Relaxed structures: Fm-3m ScSe(100) on Pnma SrNbO3(010)

2 cells of ScSe(100) on 1 of SrNbO3(010), with [010] along [100]; the film is strained by +4.2% and +4.1% in the plane and −1.1% along its normal. The learned potential PET-MAD placed the film on the substrate, for up to three pairs of terminations. DFT then relaxed up to 6 Å on each side of the interface, with the rest of the substrate held and the rest of the film rigid, and the same atoms of each slab alone.

The interface (6 Nb, 18 O, 10 Sc, 10 Se and 6 Sr atoms), relaxed in r2SCAN+rVV10:
50
Lattice="5.6759 0 0 0 5.6838 0 0 0 38.4" pbc="T T F"
O 0.062 0.276 7.478
O 2.923 2.554 7.478
Sr 2.696 0.089 7.637
Sr 5.523 2.749 7.639
O 1.268 4.12 9.312
O 4.104 4.405 9.316
Nb 2.821 2.851 9.463
Nb 5.66 5.675 9.463
O 1.55 1.28 9.654
O 4.391 1.563 9.663
Sr 2.918 0.006 11.536
Sr 0.081 2.835 11.539
O 2.805 3.05 11.482
O 5.65 5.47 11.482
O 1.516 1.324 13.322
O 4.343 1.506 13.371
Nb 2.838 2.843 13.51
Nb 0.015 5.679 13.505
O 1.332 4.173 13.606
O 4.18 4.34 13.636
Sr 2.865 5.682 15.438
O 0.03 0.217 15.52
O 2.724 2.658 15.511
Sr 0.022 2.848 15.581
O 4.415 4.086 17.394
O 1.749 4.598 17.38
O 3.861 1.013 17.504
Nb 0.028 0.007 17.58
Nb 2.816 2.756 17.603
O 0.981 1.819 17.748
Sc 3.189 5.184 18.901
Sc 0.762 2.229 19.883
Se 3.517 2.449 20.127
Se 0.56 5.147 20.12
Se 0.562 2.436 22.712
Se 3.404 5.293 22.718
Sc 3.372 2.458 22.756
Sc 0.565 5.296 22.772
Sc 0.581 2.439 25.443
Se 3.419 2.439 25.443
Se 0.581 5.281 25.443
Sc 3.419 5.281 25.443
Se 0.581 2.433 28.075
Se 3.419 5.275 28.075
Sc 3.422 2.435 28.18
Sc 0.584 5.277 28.18
Sc 0.58 2.436 30.623
Sc 3.418 5.277 30.623
Se 3.418 2.435 30.929
Se 0.58 5.277 30.929

The strained slab of Fm-3m ScSe(100) alone (10 Sc and 10 Se atoms), relaxed in r2SCAN+rVV10:
20
Lattice="5.6759 0 0 0 5.6838 0 0 0 24" pbc="T T F"
Se 3.279 2.478 6.451
Se 0.442 5.319 6.451
Sc 0.44 2.475 6.811
Sc 3.281 5.324 6.811
Sc 3.283 2.471 9.236
Sc 0.443 5.318 9.235
Se 0.444 2.476 9.374
Se 3.281 5.315 9.374
Sc 0.445 2.48 12.007
Se 3.283 2.48 12.007
Se 0.445 5.322 12.007
Sc 3.283 5.322 12.007
Se 0.444 2.474 14.638
Se 3.282 5.316 14.638
Sc 3.286 2.476 14.744
Sc 0.448 5.318 14.744
Sc 0.443 2.477 17.187
Sc 3.281 5.319 17.187
Se 3.282 2.476 17.493
Se 0.444 5.318 17.493

The interface (6 Nb, 18 O, 10 Sc, 10 Se and 6 Sr atoms), relaxed in r2SCAN+rVV10:
50
Lattice="5.6759 0 0 0 5.6838 0 0 0 38.4" pbc="T T F"
O 1.391 1.431 7.518
O 4.231 1.425 7.522
Nb 5.648 0.024 7.593
Nb 2.81 2.834 7.592
O 1.398 4.272 7.627
O 4.234 4.267 7.624
Sr 5.636 2.855 9.412
Sr 2.797 5.68 9.413
O 5.674 0.112 9.531
O 2.835 2.727 9.53
O 1.26 4.108 11.437
O 4.098 4.42 11.435
Nb 2.837 2.849 11.538
Nb 5.674 5.68 11.538
O 1.567 1.271 11.654
O 4.404 1.574 11.655
Sr 2.88 0.001 13.505
Sr 0.043 2.845 13.505
O 2.833 2.98 13.551
O 5.67 5.549 13.551
O 1.431 1.422 15.512
O 4.269 1.425 15.513
Nb 2.85 2.855 15.59
Nb 0.011 5.676 15.59
O 1.428 4.264 15.651
O 4.267 4.267 15.652
Sr 2.848 0.047 17.258
Sr 0.011 2.799 17.258
O 0.017 0.087 17.756
O 2.854 2.762 17.756
Sc 0.018 0.03 19.787
Sc 2.853 2.82 19.787
Se 0.017 2.864 20.119
Se 2.856 5.671 20.119
Se 0.019 0.008 22.681
Se 2.858 2.845 22.681
Sc 2.856 0.003 22.8
Sc 0.021 2.849 22.8
Sc 0.018 0.006 25.444
Se 2.856 0.006 25.444
Se 0.018 2.848 25.444
Sc 2.856 2.848 25.444
Se 0.018 0 28.075
Se 2.856 2.842 28.075
Sc 2.86 0.002 28.181
Sc 0.021 2.844 28.181
Sc 0.017 0.003 30.624
Sc 2.855 2.845 30.624
Se 2.855 0.002 30.93
Se 0.017 2.844 30.93
